Relaxed point defects in SbScO4 (P2/c)

Each is one defect in a periodic cell, named by the atoms that it adds and removes. Nearby atoms may have rearranged, and its site needn't be the most stable one. Unless it was free, the lattice is the bulk crystal's, which may come from another functional.

Sb in place of one O atom (O63Sb17Sc16, charge +7), loosely relaxed in r2SCAN:
96
Lattice="9.5639 -5.6582 -0.1388 -9.5639 -5.6582 0.1388 0.3286 -5.6582 -10.3491" pbc="T T T"
O 4.02 -11.969 -10.023
O -5.47 -11.895 -9.956
O -0.78 -11.911 -10.011
O -0.785 -6.306 -10.005
O -0.974 -9.077 -9.853
O -0.949 -14.765 -9.829
O 3.748 -9.204 -9.849
O -5.815 -9.179 -9.694
Sb 0.208 -16.13 -9.178
Sb 5.025 -10.459 -9.151
Sb 0.221 -10.39 -9.161
Sc 2.843 -7.504 -9.178
Sc -2.171 -13.193 -9.073
Sc 2.678 -13.224 -9.059
Sc -2.277 -7.554 -9.093
Sb -4.461 -10.397 -9.032
O 6.181 -9.091 -8.416
O -3.341 -9.101 -8.169
O 1.322 -6.239 -8.194
O 1.297 -11.769 -8.105
O 6.127 -11.822 -8.088
O 1.34 -8.997 -8.114
O 1.392 -14.904 -8.019
O -3.429 -11.887 -8.011
O 3.995 -10.782 -7.458
O -0.862 -10.575 -7.457
O -5.601 -10.86 -7.445
O -0.876 -4.851 -7.418
O 3.715 -7.888 -7.312
O -0.948 -13.413 -7.159
O -1.319 -7.699 -7.192
O -5.846 -7.904 -7.13
Sb 0.504 -7.543 -7.081
Sc 6.884 -9.586 -6.661
Sb 9.731 -9.197 -6.585
Sb 4.975 -6.63 -6.552
Sb 0.183 -11.887 -6.446
Sc -2.345 -9.48 -6.39
Sc 2.805 -9.542 -6.379
Sb -4.599 -6.651 -6.359
Sc -6.526 -9.607 -6.248
O 6.196 -7.901 -5.763
O 1.296 -13.429 -5.718
O 1.499 -7.913 -5.584
O -3.429 -7.928 -5.542
O -3.621 -10.785 -5.423
O 1.245 -10.612 -5.443
O 1.172 -4.881 -5.43
O -3.524 -5.245 -5.335
O 3.756 -6.135 -4.988
O -1.047 -3.671 -4.85
O -0.933 -11.802 -4.824
O -5.76 -6.166 -4.791
O -1.094 -9.055 -4.716
O 3.772 -9.091 -4.697
O -5.856 -9.072 -4.483
Sc 7.239 -7.492 -3.983
Sb 4.912 -10.416 -3.877
Sb -4.7 -10.448 -3.751
Sb 0.077 -10.309 -3.786
Sc -2.409 -7.706 -3.76
Sc 2.563 -7.564 -3.848
Sc -6.99 -7.436 -3.677
Sb 0.236 -4.646 -3.644
O 6.221 -9.167 -3.223
O -3.44 -9.22 -2.968
O 1.344 -9.086 -3.03
O 1.071 -6.29 -2.984
O 5.846 -6.319 -3.023
O 1.372 -3.326 -3.002
O 1.13 -11.86 -2.931
O -3.653 -6.286 -2.864
O -1.062 -5.181 -2.313
O 3.728 -5.147 -2.289
O -1.034 -10.795 -2.201
O -5.773 -5.115 -2.151
O -1.152 -2.27 -2.185
O -1.208 -7.928 -2.092
O 3.556 -7.9 -2.115
O -5.968 -7.854 -1.974
Sb 4.767 -6.635 -1.352
Sc 2.424 -9.47 -1.298
Sb 0.002 -6.696 -1.27
Sc -2.372 -3.775 -1.288
Sc 2.464 -3.76 -1.281
Sb 0.036 -1.005 -1.323
Sc -2.377 -9.498 -1.205
Sb -4.71 -6.603 -1.224
O 5.997 -7.913 -0.615
O 1.047 -10.783 -0.353
O -3.517 -7.885 -0.428
O 1.235 -7.89 -0.409
O 5.814 -5.163 -0.406
O 1.002 -5.082 -0.42
O 1.261 -2.212 -0.44
O -3.683 -5.101 -0.292

Sb in place of one O atom (O63Sb17Sc16, charge -1), loosely relaxed in r2SCAN:
96
Lattice="9.5639 -5.6582 -0.1388 -9.5639 -5.6582 0.1388 0.3286 -5.6582 -10.3491" pbc="T T T"
O -0.836 -6.289 -10.112
O -5.524 -11.938 -9.992
O -0.731 -11.911 -9.977
O 4.027 -11.908 -10.001
O -1.003 -14.788 -9.946
O 3.817 -9.106 -9.937
O -1.023 -9.161 -9.794
O -5.771 -9.194 -9.694
Sb 0.165 -16.105 -9.168
Sb 5.057 -10.331 -9.158
Sc -2.107 -13.246 -9.063
Sc 2.625 -13.219 -9.065
Sb -4.475 -10.5 -9.072
Sb 0.285 -10.384 -9.066
Sc 2.614 -7.528 -9.095
Sc -2.133 -7.523 -8.99
O 1.294 -14.69 -8.364
O 1.374 -6.119 -8.448
O 6.262 -9.077 -8.334
O 6.091 -11.819 -8.196
O 1.453 -9.104 -8.225
O -3.443 -11.956 -8.074
O 1.297 -11.866 -8.077
O -3.48 -9.174 -8.038
O -1.013 -5.08 -7.639
O 3.998 -10.559 -7.477
O -5.583 -10.882 -7.45
O -0.847 -10.728 -7.436
O -1.04 -13.479 -7.285
O 3.772 -13.193 -7.346
O -1.157 -7.938 -7.271
O 3.648 -7.843 -7.305
Sc 7.452 -9.431 -6.608
Sb 4.95 -6.671 -6.562
Sb 0.139 -12.201 -6.473
Sb 5.025 -11.973 -6.53
Sc -2.102 -9.48 -6.421
Sc 2.538 -9.411 -6.445
Sc -5.13 -9.191 -6.367
Sb 0.148 -6.709 -6.376
Sb -7.873 -9.714 -6.333
O 1.35 -13.471 -5.66
O 6.208 -7.825 -5.747
O -3.543 -7.844 -5.643
O 1.195 -10.778 -5.509
O -3.714 -10.648 -5.499
O 6.029 -10.613 -5.543
O 1.398 -8.087 -5.455
O -1.004 -11.827 -4.873
O 3.828 -6.253 -4.881
O -1.156 -6.295 -4.846
O -1.141 -9.139 -4.67
O 3.702 -9.115 -4.715
O -5.685 -6.167 -4.747
O -1.228 -3.396 -4.677
O -5.832 -9.139 -4.449
Sc 7.285 -7.576 -3.993
Sb 0.1 -10.391 -3.877
Sb 4.889 -10.358 -3.888
Sb 0.153 -4.684 -3.906
Sc -2.297 -7.554 -3.843
Sc 2.482 -7.619 -3.84
Sb -4.703 -10.501 -3.678
Sc -7.054 -7.55 -3.74
O 6.119 -9.127 -3.094
O 1.092 -11.926 -2.995
O -3.446 -9.203 -3.024
O 1.336 -9.207 -3.01
O 5.879 -6.32 -2.952
O 1.364 -3.31 -2.968
O -3.652 -6.241 -2.885
O 1.217 -6.356 -2.798
O -1.063 -10.795 -2.307
O -0.944 -5.067 -2.181
O 3.753 -5.143 -2.215
O 3.603 -7.922 -2.086
O -1.228 -7.847 -2.094
O -5.783 -5.097 -2.134
O -1.222 -2.217 -2.096
O -5.971 -7.862 -2.024
Sc -2.37 -9.45 -1.307
Sc 2.4 -9.447 -1.27
Sb -4.743 -6.626 -1.263
Sb 0.036 -6.609 -1.284
Sb 4.782 -6.647 -1.278
Sc -2.313 -3.778 -1.261
Sc 2.381 -3.758 -1.322
Sb 0.013 -0.954 -1.348
O 0.928 -10.686 -0.507
O -3.526 -7.87 -0.458
O 6.009 -7.903 -0.492
O 1.226 -2.178 -0.491
O 1.255 -7.864 -0.444
O 5.82 -5.095 -0.433
O -3.692 -5.118 -0.324
O 1.069 -5.082 -0.31

Sb in place of one O atom (O63Sb17Sc16, charge +2, atomic moments summing to 0.8 μB), loosely relaxed in r2SCAN:
96
Lattice="9.5639 -5.6582 -0.1388 -9.5639 -5.6582 0.1388 0.3286 -5.6582 -10.3491" pbc="T T T"
O 4.068 -11.936 -10.05
O -0.809 -6.227 -10.088
O -0.909 -14.754 -9.894
O -5.49 -11.911 -9.936
O -0.711 -11.908 -9.926
O 3.807 -9.158 -9.931
O -0.936 -9.104 -9.877
O -5.758 -9.159 -9.715
Sb 0.29 -16.094 -9.195
Sb 5.047 -10.398 -9.167
Sc -2.087 -13.214 -9.053
Sc 2.664 -13.155 -9.124
Sb 0.313 -10.328 -9.091
Sc 2.647 -7.534 -9.122
Sb -4.44 -10.407 -9.047
Sc -2.094 -7.554 -9.013
O 6.219 -9.05 -8.417
O 1.28 -6.226 -8.35
O 1.475 -14.781 -8.205
O -3.28 -9.124 -8.205
O 1.505 -9.09 -8.223
O 1.346 -11.808 -8.095
O 6.173 -11.793 -8.133
O -3.432 -11.898 -8.038
O 8.654 -10.401 -7.662
O -0.848 -10.664 -7.46
O 4.027 -10.707 -7.464
O -5.574 -10.775 -7.429
O -1.076 -7.876 -7.26
O -5.734 -7.77 -7.263
O 3.723 -7.818 -7.339
O -0.824 -13.508 -7.162
Sc 6.996 -9.481 -6.643
Sb 4.958 -6.575 -6.562
Sb 0.223 -11.971 -6.468
Sc -6.522 -9.355 -6.454
Sc 2.657 -9.417 -6.488
Sc -2.235 -9.405 -6.425
Sb 0.269 -6.784 -6.367
Sb -4.537 -6.546 -6.382
Sb 0.336 -3.686 -6.303
O 6.179 -7.832 -5.781
O 1.453 -13.328 -5.729
O -3.394 -7.869 -5.596
O 6.015 -10.782 -5.516
O -3.615 -10.737 -5.468
O 1.254 -10.647 -5.467
O 1.494 -8.052 -5.523
O 3.778 -6.194 -4.949
O -1.156 -3.484 -4.893
O -0.908 -11.849 -4.844
O -5.691 -6.253 -4.758
O -1.125 -9.141 -4.68
O 3.745 -9.147 -4.718
O -5.91 -9.141 -4.579
O -1.005 -6.306 -4.617
Sc 7.286 -7.539 -4.031
Sb 4.898 -10.431 -3.887
Sb -4.686 -10.439 -3.791
Sb 0.11 -10.35 -3.833
Sc -2.3 -7.601 -3.806
Sc 2.557 -7.633 -3.85
Sc -7.037 -7.541 -3.702
Sb 0.095 -4.874 -3.694
O 6.203 -9.179 -3.205
O 5.885 -6.313 -3.051
O 1.117 -11.915 -2.974
O -3.464 -9.197 -2.991
O 1.363 -9.156 -3.008
O 1.349 -3.44 -3.047
O -3.65 -6.277 -2.848
O 1.186 -6.333 -2.801
O -1.029 -10.781 -2.26
O 3.774 -5.136 -2.303
O -1.192 -2.227 -2.176
O -1.2 -7.887 -2.056
O 3.631 -7.913 -2.107
O -5.778 -5.128 -2.142
O -0.974 -5.1 -2.083
O -5.959 -7.88 -2.003
Sb 4.83 -6.612 -1.362
Sc -2.355 -9.464 -1.26
Sc 2.463 -9.466 -1.29
Sc 2.417 -3.798 -1.326
Sc -2.364 -3.739 -1.265
Sb 0.019 -0.975 -1.345
Sb 0.027 -6.672 -1.208
Sb -4.73 -6.627 -1.212
O 6.058 -7.853 -0.562
O 1.038 -10.744 -0.47
O 1.243 -2.214 -0.524
O -3.478 -7.852 -0.416
O 1.263 -7.919 -0.429
O 5.829 -5.091 -0.439
O -3.69 -5.093 -0.319
O 1.101 -5.138 -0.318

Sb in place of one O atom (O63Sb17Sc16, charge +4, atomic moments summing to 0.8 μB), loosely relaxed in r2SCAN:
96
Lattice="9.5639 -5.6582 -0.1388 -9.5639 -5.6582 0.1388 0.3286 -5.6582 -10.3491" pbc="T T T"
O 4.086 -11.765 -10.22
O -0.778 -6.442 -10.07
O -5.552 -11.858 -9.934
O -1.013 -9.265 -9.853
O 3.894 -9.115 -9.95
O -1.008 -14.767 -9.816
O -0.58 -12.16 -9.84
O -5.825 -9.089 -9.634
Sb 5.132 -10.37 -9.174
Sc -2.431 -13.127 -9.088
Sc 2.729 -7.609 -9.111
Sb 0.23 -5.156 -9.053
Sb 0.501 -13.778 -8.954
Sc 3.158 -12.926 -8.973
Sb -4.542 -10.387 -8.953
Sb 0.309 -10.34 -9.027
Sc -2.157 -7.663 -8.989
O 6.317 -9.119 -8.331
O 6.055 -11.947 -8.237
O 1.583 -9.175 -8.243
O 1.351 -11.923 -8.103
O -3.301 -9.161 -8.143
O -3.528 -11.868 -7.994
O 1.33 -6.424 -8.024
O 3.916 -10.871 -7.606
O -0.868 -13.463 -7.423
O -0.765 -10.741 -7.384
O -0.892 -5.241 -7.367
O -5.672 -10.762 -7.333
O -1.004 -7.926 -7.263
O 3.795 -7.886 -7.33
O -5.746 -7.904 -7.091
Sc 7.389 -9.462 -6.576
Sc 2.653 -9.42 -6.479
Sb 4.957 -6.598 -6.495
Sc -2.18 -9.437 -6.385
Sb 0.188 -6.689 -6.373
Sb -4.519 -6.57 -6.37
Sb 0.227 -12.144 -6.337
Sc -6.862 -9.478 -6.21
O 1.443 -13.519 -5.753
O 6.3 -7.818 -5.819
O 6.007 -10.691 -5.631
O 1.46 -7.898 -5.604
O -3.294 -7.816 -5.586
O 1.212 -5.084 -5.564
O -3.577 -10.728 -5.469
O 1.271 -10.706 -5.458
O 3.869 -6.22 -4.874
O -0.922 -11.847 -4.796
O -5.668 -6.209 -4.768
O -0.883 -6.246 -4.757
O 3.705 -9.106 -4.732
O -1.076 -3.454 -4.742
O -5.862 -9.118 -4.572
O -1.086 -9.099 -4.646
Sb 4.909 -10.378 -3.95
Sc 7.307 -7.573 -4.018
Sc 2.552 -7.567 -3.871
Sb 0.142 -4.696 -3.911
Sb -4.617 -10.391 -3.81
Sb 0.133 -10.331 -3.818
Sc -7.039 -7.514 -3.784
Sc -2.268 -7.526 -3.815
O 6.139 -9.117 -3.186
O 5.98 -6.247 -3.052
O 1.367 -3.446 -3.113
O 1.15 -11.902 -2.991
O -3.4 -9.122 -3.028
O 1.361 -9.101 -2.983
O -3.644 -6.208 -2.861
O 1.208 -6.185 -2.94
O 3.865 -5.066 -2.324
O -0.97 -10.76 -2.212
O -0.985 -5.062 -2.25
O -5.763 -5.032 -2.153
O 3.575 -7.833 -2.082
O -1.193 -2.242 -2.131
O -6.004 -7.814 -2.035
O -1.159 -7.828 -2.049
Sb 4.902 -6.582 -1.431
Sb 0.066 -6.517 -1.381
Sc 2.464 -3.783 -1.359
Sb 0.072 -1.019 -1.38
Sc -2.346 -9.43 -1.313
Sc 2.458 -9.449 -1.277
Sc -2.394 -3.769 -1.293
Sb -4.786 -6.552 -1.245
O 6.019 -7.886 -0.558
O -3.574 -7.86 -0.49
O 1.27 -2.251 -0.499
O 1.059 -10.847 -0.39
O 1.237 -7.788 -0.37
O 5.941 -5.09 -0.433
O 1.022 -5.076 -0.34
O -3.698 -5.137 -0.213

Sb in place of one O atom (O63Sb17Sc16, charge +6, atomic moments summing to 0.8 μB), loosely relaxed in r2SCAN:
96
Lattice="9.5639 -5.6582 -0.1388 -9.5639 -5.6582 0.1388 0.3286 -5.6582 -10.3491" pbc="T T T"
O -0.82 -6.274 -10.054
O 4.036 -11.973 -10.01
O -0.749 -11.877 -9.981
O -5.506 -11.926 -9.93
O -0.987 -9.091 -9.916
O -0.93 -14.756 -9.823
O 3.728 -9.212 -9.834
O -5.851 -9.191 -9.681
Sb 0.222 -16.142 -9.193
Sb 5.032 -10.445 -9.15
Sc -2.149 -13.157 -9.073
Sc 2.668 -13.202 -9.065
Sb 0.257 -10.296 -9.115
Sc -2.255 -7.578 -9.107
Sc 2.735 -7.533 -9.118
Sb -4.499 -10.417 -9.027
O 6.202 -9.078 -8.434
O -3.383 -9.113 -8.187
O 1.274 -6.242 -8.226
O 6.161 -11.808 -8.093
O 1.332 -11.738 -8.088
O 1.291 -8.92 -8.057
O 1.389 -14.887 -8.026
O -3.444 -11.889 -8.01
O -0.893 -10.646 -7.48
O -5.615 -10.849 -7.415
O 4.039 -10.757 -7.437
O -1.27 -7.948 -7.373
O -0.887 -4.846 -7.424
O 3.748 -7.884 -7.328
O -0.944 -13.421 -7.16
O -5.828 -7.869 -7.147
Sb 0.365 -7.232 -6.778
Sc 6.87 -9.58 -6.671
Sb 9.734 -9.199 -6.596
Sb 0.191 -11.892 -6.457
Sb 4.972 -6.627 -6.544
Sc -2.328 -9.484 -6.431
Sc 2.738 -9.504 -6.447
Sb -4.567 -6.637 -6.366
Sc -6.514 -9.543 -6.265
O 6.204 -7.899 -5.767
O 1.308 -13.438 -5.727
O 1.597 -7.998 -5.568
O -3.396 -7.919 -5.555
O -3.615 -10.788 -5.419
O 1.262 -10.649 -5.429
O 1.214 -4.851 -5.436
O -3.491 -5.254 -5.322
O 3.774 -6.163 -4.96
O -1.032 -3.685 -4.859
O -0.932 -11.813 -4.834
O -5.721 -6.216 -4.778
O -1.089 -9.052 -4.718
O 3.77 -9.134 -4.723
O -5.846 -9.077 -4.484
Sc 7.234 -7.493 -3.987
Sb 4.906 -10.433 -3.882
Sc 2.584 -7.603 -3.854
Sb -4.696 -10.456 -3.752
Sb 0.082 -10.317 -3.8
Sc -2.411 -7.711 -3.751
Sc -6.989 -7.437 -3.676
Sb 0.248 -4.659 -3.647
O 6.214 -9.174 -3.239
O -3.439 -9.224 -2.96
O 1.341 -9.105 -3.018
O 1.077 -6.301 -2.987
O 5.852 -6.32 -3.016
O 1.38 -3.337 -3.007
O 1.117 -11.88 -2.942
O -3.654 -6.288 -2.84
O -1.051 -5.171 -2.31
O 3.73 -5.148 -2.285
O -1.044 -10.795 -2.227
O -5.786 -5.129 -2.15
O -1.163 -2.277 -2.204
O -1.207 -7.908 -2.077
O 3.567 -7.913 -2.102
O -5.968 -7.866 -1.976
Sc 2.422 -9.47 -1.296
Sb 4.769 -6.635 -1.349
Sc -2.392 -3.792 -1.298
Sc 2.462 -3.757 -1.271
Sb 0.017 -1.01 -1.337
Sc -2.361 -9.495 -1.195
Sb 0 -6.667 -1.246
Sb -4.731 -6.612 -1.203
O 5.991 -7.923 -0.634
O 1.243 -2.216 -0.459
O 1.034 -10.781 -0.389
O -3.51 -7.88 -0.42
O 1.239 -7.876 -0.414
O 1.016 -5.066 -0.4
O 5.805 -5.146 -0.417
O -3.712 -5.109 -0.286

Sb in place of one Sc atom (O64Sb17Sc15, charge +2), loosely relaxed in r2SCAN:
96
Lattice="9.5639 -5.6582 -0.1388 -9.5639 -5.6582 0.1388 0.3286 -5.6582 -10.3491" pbc="T T T"
O 3.942 -11.971 -9.986
O -0.71 -11.902 -9.984
O -0.749 -6.236 -10.006
O -5.529 -11.865 -9.939
O -0.956 -9.129 -9.859
O 3.823 -9.149 -9.919
O -0.935 -14.791 -9.847
O -5.776 -9.097 -9.754
Sb 0.274 -16.067 -9.068
Sb 2.678 -13.274 -9.093
Sb 0.303 -10.366 -9.097
Sb 5.054 -10.367 -9.088
Sc 2.679 -7.547 -9.092
Sc -2.096 -13.211 -9.014
Sb -4.48 -10.411 -8.977
Sc -2.111 -7.553 -9.031
O 1.57 -14.754 -8.291
O 1.534 -9.149 -8.267
O 6.313 -9.129 -8.326
O 1.416 -11.971 -8.198
O 6.067 -11.903 -8.201
O -3.271 -9.133 -8.199
O 1.322 -6.207 -8.107
O -3.458 -11.895 -8.038
O 3.961 -10.727 -7.457
O -0.725 -10.759 -7.435
O -0.799 -5.054 -7.408
O -0.985 -13.501 -7.275
O -5.591 -10.719 -7.343
O -5.845 -7.822 -7.282
O -1.032 -7.837 -7.273
O 3.76 -7.829 -7.336
Sc 7.393 -9.404 -6.563
Sb 0.234 -12.258 -6.458
Sc 2.599 -9.396 -6.485
Sb 0.194 -6.583 -6.465
Sb 4.996 -6.581 -6.532
Sc -2.171 -9.437 -6.449
Sb -4.558 -6.559 -6.399
Sc -6.966 -9.503 -6.294
O 1.481 -13.515 -5.705
O 1.433 -7.835 -5.675
O 6.23 -7.837 -5.748
O 6.025 -10.727 -5.606
O -3.361 -7.854 -5.629
O 1.251 -10.754 -5.532
O -3.545 -10.736 -5.454
O 1.222 -5.086 -5.514
O 3.872 -6.225 -4.901
O -0.885 -11.908 -4.834
O -5.668 -6.252 -4.772
O -0.908 -6.242 -4.82
O -1.11 -9.142 -4.69
O 3.667 -9.135 -4.728
O -1.102 -3.466 -4.673
O -5.872 -9.128 -4.617
Sb 4.919 -10.394 -3.963
Sc 7.296 -7.547 -3.987
Sb 0.116 -10.399 -3.889
Sc 2.508 -7.54 -3.92
Sb 0.109 -4.734 -3.874
Sb -4.652 -10.4 -3.807
Sc -2.268 -7.572 -3.849
Sc -7.043 -7.54 -3.776
O 6.13 -9.125 -3.164
O 1.337 -9.127 -3.079
O 1.361 -3.476 -3.108
O -3.425 -9.142 -3.007
O 5.913 -6.25 -3
O 1.157 -11.883 -2.932
O 1.132 -6.251 -2.925
O -3.628 -6.243 -2.877
O 3.778 -5.096 -2.302
O -0.99 -10.735 -2.242
O -5.756 -5.086 -2.183
O -0.996 -5.068 -2.231
O -1.175 -7.854 -2.067
O 3.549 -7.857 -2.13
O -1.201 -2.178 -2.087
O -5.968 -7.835 -2.021
Sc 2.431 -9.504 -1.403
Sb 4.795 -6.6 -1.376
Sc 2.429 -3.738 -1.35
Sb 0.022 -6.557 -1.298
Sc -2.365 -3.746 -1.273
Sb 0.033 -0.923 -1.302
Sc -2.364 -9.437 -1.247
Sb -4.728 -6.583 -1.231
O 6.014 -7.843 -0.559
O 1.269 -2.17 -0.498
O 1.056 -10.719 -0.352
O -3.503 -7.837 -0.423
O 1.31 -7.821 -0.417
O 1.068 -5.068 -0.379
O 5.754 -5.101 -0.401
O -3.736 -5.055 -0.288

Sb in place of one Sc atom (O64Sb17Sc15, charge +1, atomic moments summing to 0.9 μB), loosely relaxed in r2SCAN:
96
Lattice="9.5639 -5.6582 -0.1388 -9.5639 -5.6582 0.1388 0.3286 -5.6582 -10.3491" pbc="T T T"
O 4.045 -11.904 -10.082
O -0.727 -11.903 -9.986
O -0.738 -6.249 -10.001
O -5.52 -11.892 -9.936
O -0.954 -9.134 -9.855
O 3.836 -9.139 -9.923
O -0.936 -14.796 -9.843
O -5.751 -9.134 -9.776
Sb 0.278 -16.073 -9.063
Sb 2.678 -13.245 -9.093
Sb 0.281 -10.38 -9.06
Sb 5.075 -10.381 -9.124
Sc 2.679 -7.558 -9.092
Sc -2.095 -13.216 -9.015
Sb -4.483 -10.416 -8.983
Sc -2.111 -7.558 -9.03
O 1.545 -14.792 -8.27
O 1.521 -9.139 -8.262
O 6.311 -9.134 -8.33
O 6.083 -11.904 -8.198
O -3.271 -9.138 -8.203
O 1.312 -11.905 -8.103
O 1.314 -6.233 -8.11
O -3.469 -11.908 -8.044
O 3.964 -10.736 -7.483
O -0.806 -10.735 -7.408
O -0.808 -5.067 -7.407
O -1.017 -13.498 -7.258
O -5.598 -10.733 -7.345
O -1.033 -7.837 -7.27
O 3.755 -7.84 -7.332
O -5.799 -7.863 -7.202
Sc 7.386 -9.413 -6.57
Sc 2.594 -9.416 -6.496
Sb 0.198 -6.586 -6.467
Sb 4.989 -6.586 -6.535
Sb 0.198 -12.242 -6.442
Sc -2.187 -9.418 -6.44
Sb -4.563 -6.562 -6.4
Sc -6.968 -9.479 -6.308
O 1.454 -13.505 -5.689
O 1.436 -7.837 -5.674
O 6.222 -7.839 -5.745
O 6.017 -10.724 -5.603
O -3.347 -7.834 -5.614
O -3.554 -10.731 -5.465
O 1.229 -10.739 -5.517
O 1.224 -5.084 -5.52
O 3.873 -6.226 -4.903
O -0.901 -11.905 -4.808
O -5.676 -6.24 -4.764
O -0.902 -6.242 -4.821
O -1.114 -9.138 -4.681
O 3.668 -9.134 -4.737
O -1.104 -3.476 -4.676
O -5.88 -9.126 -4.611
Sb 4.91 -10.394 -3.958
Sc 7.296 -7.562 -3.987
Sb 0.115 -10.391 -3.88
Sc 2.514 -7.541 -3.917
Sb 0.119 -4.735 -3.878
Sb -4.651 -10.391 -3.817
Sc -2.267 -7.56 -3.849
Sc -7.049 -7.541 -3.778
O 6.132 -9.134 -3.16
O 1.345 -9.125 -3.086
O 1.36 -3.475 -3.099
O -3.421 -9.138 -3.017
O 5.93 -6.246 -3.027
O 1.155 -11.884 -2.932
O -3.633 -6.243 -2.876
O 1.14 -6.239 -2.932
O 3.8 -5.081 -2.318
O -0.981 -10.73 -2.231
O -5.759 -5.084 -2.177
O -0.988 -5.065 -2.233
O -1.189 -7.834 -2.082
O 3.575 -7.847 -2.146
O -1.193 -2.181 -2.09
O -5.971 -7.838 -2.022
Sc 2.433 -9.479 -1.388
Sb 4.832 -6.584 -1.392
Sc -2.349 -9.418 -1.257
Sb 0.026 -6.56 -1.296
Sc -2.359 -3.754 -1.266
Sc 2.434 -3.757 -1.339
Sb 0.04 -0.927 -1.299
Sb -4.732 -6.587 -1.229
O 6.047 -7.839 -0.576
O 1.263 -7.862 -0.495
O 1.273 -2.181 -0.502
O 1.063 -10.733 -0.351
O -3.502 -7.837 -0.425
O 1.064 -5.077 -0.352
O 5.835 -5.076 -0.426
O -3.726 -5.068 -0.29
